Relaxed structures: GaAs0.375P0.625/Al0.1875Ga0.8125As on GaAs(001)

Each layer is strained to the substrate's lattice, and an alloy is one quasirandom cell.

A superlattice of the two layers (Al4As35Ga44P13), relaxed in r2SCAN:
96
Lattice="7.9917 0 0 0 7.9917 0 0 0 33.1474" pbc="T T T"
Ga 7.94 0.001 0.639
Ga 7.94 3.995 0.639
Ga 4.048 4.009 0.659
Ga 4.048 7.979 0.657
As 1.99 4.003 2.001
P 6.003 4.003 2.013
As 1.99 7.984 2.001
P 6.002 7.985 2.012
Ga 5.997 1.998 3.319
Ga 6.037 5.994 3.35
Ga 1.996 1.998 3.385
Ga 1.952 5.994 3.414
As 4.007 5.994 4.748
P 7.978 5.994 4.737
As 4.01 1.998 4.754
As 7.979 1.998 4.754
Ga 7.986 4.05 6.104
Ga 7.986 7.937 6.104
Ga 4 4 6.155
Ga 4 7.988 6.155
P 1.982 4.011 7.442
P 6.009 4.011 7.436
P 1.982 7.977 7.441
P 6.009 7.977 7.436
Ga 1.945 1.998 8.738
Ga 6.044 1.998 8.713
Ga 1.994 5.994 8.781
Ga 5.997 5.994 8.756
As 4.009 1.998 10.082
P 7.975 1.998 10.081
P 4.012 5.994 10.077
P 7.976 5.994 10.079
Ga 7.945 3.999 11.388
Ga 4.044 4.05 11.434
Ga 4.044 7.938 11.436
Ga 7.945 7.989 11.388
As 1.984 4.014 12.767
P 6.009 4.012 12.766
As 1.983 7.975 12.769
P 6.01 7.976 12.767
Ga 1.996 2 14.134
Ga 5.996 2 14.057
Ga 6.048 5.992 14.11
Ga 1.938 5.993 14.191
As 4.015 1.998 15.501
As 7.972 1.996 15.505
As 4.012 5.994 15.501
P 7.969 5.993 15.522
Ga 4.007 3.999 16.905
Ga 7.979 4.033 16.872
Ga 4.008 7.989 16.908
Al 7.979 7.95 16.872
As 1.991 4.003 18.285
As 6 4.004 18.309
As 1.989 7.985 18.283
As 6.003 7.984 18.308
Ga 1.992 1.998 19.689
Ga 6.001 1.998 19.704
Ga 2 5.994 19.703
Ga 5.993 5.994 19.721
As 0.004 1.998 21.118
As 3.993 1.999 21.102
As 0.005 5.994 21.123
As 3.992 5.993 21.12
Al 0.002 0.001 22.521
Ga 3.995 0.003 22.522
Al 0.002 3.995 22.521
Ga 3.995 3.992 22.522
As 1.998 0.001 23.929
As 5.995 0.001 23.93
As 1.998 3.995 23.928
As 5.994 3.995 23.928
Ga 2.002 1.999 25.338
Ga 5.991 1.999 25.342
Ga 2.002 5.992 25.336
Ga 5.991 5.992 25.341
As 0.004 1.995 26.748
As 0.004 5.996 26.75
As 3.993 1.997 26.751
As 3.993 5.994 26.751
Al 0.007 0.002 28.16
Ga 3.992 0 28.161
Ga 0.006 3.994 28.154
Ga 3.992 3.996 28.157
As 1.999 0.003 29.582
As 5.995 0.002 29.555
As 2 3.993 29.581
As 5.993 3.994 29.554
Ga 2.008 1.999 31.004
Ga 5.986 1.998 30.964
Ga 1.999 5.993 30.991
Ga 5.994 5.994 30.955
As 4.016 1.999 32.406
As 7.973 1.998 32.38
As 4.015 5.993 32.382
As 7.974 5.994 32.379
